Relaxed surfaces of NaYPt6Ag2B2 (P6/mmm)

Miller indices refer to the conventional cell with roughly a = 5.5 Å, c = 7.6 Å. A slab's termination, or an adsorbate's site, needn't be the most stable one. Unless it was free, the lattice is the bulk crystal's, which may come from another functional.

A (0001) slab (4 Ag, 4 B, 2 Na, 12 Pt and 2 Y atoms), relaxed in r2SCAN with the first 12 atoms held:
24
Lattice="5.4842 0 0 -2.7421 4.7495 0 0 0 28.2521" pbc="T T F"
Pt 2.742 0 6.391
Pt -1.371 2.375 6.391
Pt 1.371 2.375 6.391
Y 0 0 7.794
B 2.742 1.583 7.855
B 0 3.166 7.855
Pt 2.742 0 9.379
Pt -1.371 2.375 9.379
Pt 1.371 2.375 9.379
Na 0 0 11.705
Ag 2.742 1.583 11.705
Ag 0 3.166 11.705
Pt 2.742 0 14.049
Pt -1.371 2.375 14.049
Pt 1.371 2.375 14.049
Y 0 0 15.477
B 2.742 1.583 15.551
B 0 3.166 15.551
Pt 2.742 0 17.026
Pt -1.371 2.375 17.026
Pt 1.371 2.375 17.026
Na 0 0 18.966
Ag 2.742 1.583 19.377
Ag 0 3.166 19.377

A (0001) slab with H added as an adsorbate (12 Ag, 12 B, 1 H, 6 Na, 36 Pt and 6 Y atoms), relaxed in r2SCAN with the first 36 atoms held:
73
Lattice="0 9.4989 0 -8.2263 4.7495 0 0 0 28.2521" pbc="T T F"
Ag -2.742 1.583 6.381
Ag -5.484 3.166 6.381
Ag 0 3.166 6.381
Ag -5.484 6.333 6.381
Ag 0 6.333 6.381
Ag -2.742 7.916 6.381
Na 0 0 6.751
Na -2.742 4.749 6.751
Na -5.484 9.499 6.751
Pt -4.113 2.375 8.733
Pt -1.371 2.375 8.733
Pt -5.484 4.749 8.733
Pt 0 4.749 8.733
Pt -6.855 7.124 8.733
Pt -4.113 7.124 8.733
Pt -1.371 7.124 8.733
Pt -2.742 9.499 8.733
Pt -6.855 11.874 8.733
Y 0 0 10.224
B -2.742 1.583 10.224
B -5.484 3.166 10.224
B 0 3.166 10.224
Y -2.742 4.749 10.224
B -5.484 6.333 10.224
B 0 6.333 10.224
B -2.742 7.916 10.224
Y -5.484 9.499 10.224
Pt -4.113 2.375 11.705
Pt -1.371 2.375 11.705
Pt -5.484 4.749 11.705
Pt 0 4.749 11.705
Pt -6.855 7.124 11.705
Pt -4.113 7.124 11.705
Pt -1.371 7.124 11.705
Pt -2.742 9.499 11.705
Pt -6.855 11.874 11.705
Ag -2.737 1.598 14.033
Ag -5.474 3.178 14.033
Ag -0.005 3.151 14.033
Ag -5.494 6.321 14.033
Na -2.745 4.744 14.091
Na -8.223 4.755 14.091
Ag -0.058 6.366 14.061
Ag -2.684 7.882 14.061
Na -5.484 9.499 14.084
Pt -4.143 7.14 16.349
Pt -8.198 9.481 16.349
Pt -2.771 9.517 16.349
Pt -6.825 11.858 16.349
Pt -4.098 2.4 16.357
Pt -1.371 2.375 16.368
Pt -5.484 4.749 16.368
Pt -6.87 7.099 16.357
Pt -1.371 7.124 16.501
B -2.747 1.591 17.903
B -5.475 3.166 17.903
B -5.494 6.333 17.903
B -8.221 7.908 17.903
B -2.808 7.954 17.856
Y -5.484 9.499 17.935
B -8.161 11.044 17.856
Y -2.757 4.724 17.963
Y -8.212 4.775 17.963
Pt -4.125 7.13 19.346
Pt -1.371 7.124 19.323
Pt -8.215 9.491 19.346
Pt -2.753 9.507 19.346
Pt -6.843 11.868 19.346
Pt -4.11 2.38 19.37
Pt -1.371 2.375 19.367
Pt -5.484 4.749 19.367
Pt -6.858 7.119 19.37
H -1.371 7.124 20.904

A (0001) slab with H added as an adsorbate (12 Ag, 12 B, 1 H, 6 Na, 36 Pt and 6 Y atoms), relaxed in r2SCAN with the first 36 atoms held:
73
Lattice="0 9.4989 0 -8.2263 4.7495 0 0 0 28.2521" pbc="T T F"
Ag -2.742 1.583 6.381
Ag -5.484 3.166 6.381
Ag 0 3.166 6.381
Ag -5.484 6.333 6.381
Ag 0 6.333 6.381
Ag -2.742 7.916 6.381
Na 0 0 6.751
Na -2.742 4.749 6.751
Na -5.484 9.499 6.751
Pt -4.113 2.375 8.733
Pt -1.371 2.375 8.733
Pt -5.484 4.749 8.733
Pt 0 4.749 8.733
Pt -6.855 7.124 8.733
Pt -4.113 7.124 8.733
Pt -1.371 7.124 8.733
Pt -2.742 9.499 8.733
Pt -6.855 11.874 8.733
Y 0 0 10.224
B -2.742 1.583 10.224
B -5.484 3.166 10.224
B 0 3.166 10.224
Y -2.742 4.749 10.224
B -5.484 6.333 10.224
B 0 6.333 10.224
B -2.742 7.916 10.224
Y -5.484 9.499 10.224
Pt -4.113 2.375 11.705
Pt -1.371 2.375 11.705
Pt -5.484 4.749 11.705
Pt 0 4.749 11.705
Pt -6.855 7.124 11.705
Pt -4.113 7.124 11.705
Pt -1.371 7.124 11.705
Pt -2.742 9.499 11.705
Pt -6.855 11.874 11.705
Ag -5.46 3.156 14.044
Ag -0.024 3.156 14.044
Ag -5.474 6.331 14.032
Ag -0.01 6.331 14.032
Ag -2.742 7.92 14.036
Ag -2.742 1.605 14.059
Na -8.22 4.747 14.085
Na -2.742 4.76 14.099
Na -5.491 9.496 14.085
Pt -6.833 7.155 16.345
Pt -6.877 11.905 16.345
Pt -1.36 2.371 16.421
Pt -5.49 4.763 16.361
Pt -4.105 7.118 16.359
Pt -1.379 7.118 16.359
Pt -8.221 9.512 16.361
Pt -2.742 9.498 16.364
Pt -4.124 11.87 16.421
B -2.742 1.584 17.888
B -5.515 3.19 17.885
Y -8.209 4.749 17.941
B -5.485 6.351 17.894
B 0.001 6.351 17.894
B -8.195 7.939 17.885
B -2.742 7.919 17.898
Y -5.502 9.499 17.941
Y -2.742 4.794 17.963
Pt -6.873 7.129 19.349
Pt -2.742 9.507 19.326
Pt -6.838 11.878 19.349
Pt -4.095 2.43 19.382
Pt -1.389 2.43 19.382
Pt -5.493 4.776 19.361
Pt -4.123 7.142 19.363
Pt -1.361 7.142 19.363
Pt -8.217 9.526 19.361
H -2.742 2.649 20.529

A (0001) slab with H added as an adsorbate (12 Ag, 12 B, 1 H, 6 Na, 36 Pt and 6 Y atoms), relaxed in r2SCAN with the first 36 atoms held:
73
Lattice="0 9.4989 0 -8.2263 4.7495 0 0 0 28.2521" pbc="T T F"
Ag -2.742 1.583 6.381
Ag -5.484 3.166 6.381
Ag 0 3.166 6.381
Ag -5.484 6.333 6.381
Ag 0 6.333 6.381
Ag -2.742 7.916 6.381
Na 0 0 6.751
Na -2.742 4.749 6.751
Na -5.484 9.499 6.751
Pt -4.113 2.375 8.733
Pt -1.371 2.375 8.733
Pt -5.484 4.749 8.733
Pt 0 4.749 8.733
Pt -6.855 7.124 8.733
Pt -4.113 7.124 8.733
Pt -1.371 7.124 8.733
Pt -2.742 9.499 8.733
Pt -6.855 11.874 8.733
Y 0 0 10.224
B -2.742 1.583 10.224
B -5.484 3.166 10.224
B 0 3.166 10.224
Y -2.742 4.749 10.224
B -5.484 6.333 10.224
B 0 6.333 10.224
B -2.742 7.916 10.224
Y -5.484 9.499 10.224
Pt -4.113 2.375 11.705
Pt -1.371 2.375 11.705
Pt -5.484 4.749 11.705
Pt 0 4.749 11.705
Pt -6.855 7.124 11.705
Pt -4.113 7.124 11.705
Pt -1.371 7.124 11.705
Pt -2.742 9.499 11.705
Pt -6.855 11.874 11.705
Ag -5.472 3.159 14.042
Ag -0.012 3.159 14.042
Ag -5.484 6.333 14.033
Ag 0 6.333 14.033
Ag -2.742 7.93 14.042
Ag -2.742 1.583 14.059
Na -8.223 4.748 14.087
Na -2.742 4.753 14.087
Na -5.487 9.497 14.087
Pt -4.124 2.381 16.397
Pt -1.36 2.381 16.397
Pt -5.501 4.756 16.359
Pt -6.841 7.136 16.359
Pt -4.11 7.106 16.359
Pt -1.374 7.106 16.359
Pt -8.209 9.505 16.359
Pt -2.742 9.486 16.397
Pt -6.869 11.885 16.359
B -2.742 1.583 17.847
B -5.508 3.18 17.894
B -5.484 6.333 17.902
B 0 6.333 17.902
B -8.202 7.93 17.894
B -2.742 7.888 17.894
Y -8.201 4.735 17.95
Y -2.742 4.778 17.95
Y -5.509 9.485 17.95
Pt -4.104 2.37 19.352
Pt -1.38 2.37 19.352
Pt -5.478 4.75 19.366
Pt -0.006 4.75 19.366
Pt -6.858 7.118 19.366
Pt -4.117 7.129 19.366
Pt -1.367 7.129 19.366
Pt -2.742 9.509 19.352
Pt -6.853 11.868 19.366
H -2.742 1.583 20.477

A (0001) slab with S added as an adsorbate (12 Ag, 12 B, 6 Na, 36 Pt, 1 S and 6 Y atoms), relaxed in r2SCAN with the first 36 atoms held:
73
Lattice="0 9.4989 0 -8.2263 4.7495 0 0 0 28.2521" pbc="T T F"
Ag -2.742 1.583 6.381
Ag -5.484 3.166 6.381
Ag 0 3.166 6.381
Ag -5.484 6.333 6.381
Ag 0 6.333 6.381
Ag -2.742 7.916 6.381
Na 0 0 6.751
Na -2.742 4.749 6.751
Na -5.484 9.499 6.751
Pt -4.113 2.375 8.733
Pt -1.371 2.375 8.733
Pt -5.484 4.749 8.733
Pt 0 4.749 8.733
Pt -6.855 7.124 8.733
Pt -4.113 7.124 8.733
Pt -1.371 7.124 8.733
Pt -2.742 9.499 8.733
Pt -6.855 11.874 8.733
Y 0 0 10.224
B -2.742 1.583 10.224
B -5.484 3.166 10.224
B 0 3.166 10.224
Y -2.742 4.749 10.224
B -5.484 6.333 10.224
B 0 6.333 10.224
B -2.742 7.916 10.224
Y -5.484 9.499 10.224
Pt -4.113 2.375 11.705
Pt -1.371 2.375 11.705
Pt -5.484 4.749 11.705
Pt 0 4.749 11.705
Pt -6.855 7.124 11.705
Pt -4.113 7.124 11.705
Pt -1.371 7.124 11.705
Pt -2.742 9.499 11.705
Pt -6.855 11.874 11.705
Ag -2.742 1.583 14.018
Ag -5.484 3.218 14.041
Ag 0 6.333 14.018
Ag -8.181 7.89 14.041
Ag -2.787 7.89 14.041
Na -2.726 4.74 14.083
Ag -5.484 6.333 14.085
Na -5.484 9.517 14.083
Na -0.016 9.49 14.083
Pt -1.406 2.409 16.338
Pt -0.047 4.763 16.338
Pt -1.336 7.159 16.338
Pt -2.695 9.512 16.338
Pt -6.843 11.826 16.338
Pt -4.125 11.826 16.338
Pt -5.484 4.717 16.437
Pt -6.884 7.141 16.437
Pt -4.085 7.141 16.437
B -5.484 6.333 17.822
B -2.742 1.583 17.888
B -0.059 3.201 17.872
B 0 6.333 17.888
B -2.683 7.95 17.872
B -5.484 12.597 17.872
Y -2.733 4.744 17.952
Y -5.484 9.509 17.952
Y -0.009 9.494 17.952
Pt -1.379 2.375 19.349
Pt -0.004 4.756 19.349
Pt -1.363 7.124 19.349
Pt -2.738 9.506 19.349
Pt -6.859 11.867 19.349
Pt -4.109 11.867 19.349
Pt -5.484 4.737 19.368
Pt -6.866 7.13 19.368
Pt -4.102 7.13 19.368
S -5.484 6.333 21.118

A (0001) slab with S added as an adsorbate (12 Ag, 12 B, 6 Na, 36 Pt, 1 S and 6 Y atoms), relaxed in r2SCAN with the first 36 atoms held:
73
Lattice="0 9.4989 0 -8.2263 4.7495 0 0 0 28.2521" pbc="T T F"
Pt -4.113 2.375 6.391
Pt -1.371 2.375 6.391
Pt -5.484 4.749 6.391
Pt 0 4.749 6.391
Pt -6.855 7.124 6.391
Pt -4.113 7.124 6.391
Pt -1.371 7.124 6.391
Pt -2.742 9.499 6.391
Pt -6.855 11.874 6.391
Y 0 0 7.794
Y -2.742 4.749 7.794
Y -5.484 9.499 7.794
B -2.742 1.583 7.855
B -5.484 3.166 7.855
B 0 3.166 7.855
B -5.484 6.333 7.855
B 0 6.333 7.855
B -2.742 7.916 7.855
Pt -4.113 2.375 9.379
Pt -1.371 2.375 9.379
Pt -5.484 4.749 9.379
Pt 0 4.749 9.379
Pt -6.855 7.124 9.379
Pt -4.113 7.124 9.379
Pt -1.371 7.124 9.379
Pt -2.742 9.499 9.379
Pt -6.855 11.874 9.379
Na 0 0 11.705
Ag -2.742 1.583 11.705
Ag -5.484 3.166 11.705
Ag 0 3.166 11.705
Na -2.742 4.749 11.705
Ag -5.484 6.333 11.705
Ag 0 6.333 11.705
Ag -2.742 7.916 11.705
Na -5.484 9.499 11.705
Pt -1.37 2.372 14.024
Pt -5.483 4.748 14.035
Pt -4.112 7.122 14.039
Pt -1.37 7.122 14.035
Pt -6.855 11.873 14.039
Pt -4.111 2.375 14.051
Pt -0.001 4.747 14.051
Pt -6.855 7.12 14.051
Pt -2.739 9.497 14.051
Y -5.483 9.498 15.45
Y -0.004 0.007 15.525
B -5.48 3.168 15.523
Y -2.735 4.738 15.527
B -5.485 6.327 15.524
B -0.004 6.33 15.523
B -2.737 7.913 15.524
B -2.728 1.589 15.553
B -0.012 3.156 15.553
Pt -1.369 2.371 17.017
Pt -5.483 4.747 16.987
Pt -6.848 7.138 17.023
Pt -4.122 7.139 16.996
Pt -1.369 7.122 16.987
Pt -8.207 9.493 17.022
Pt -2.758 9.5 17.023
Pt -6.845 11.855 16.994
Pt -4.118 11.854 17.022
Na -5.482 9.495 18.913
Ag -5.605 3.239 19.342
Ag -5.359 6.25 19.343
Ag -0.003 6.474 19.342
Ag -2.733 7.766 19.343
Na -0.117 0.202 19.397
Na -2.624 4.544 19.427
Ag -8.135 7.969 19.357
Ag -2.834 11.03 19.357
S -1.365 2.365 21.04
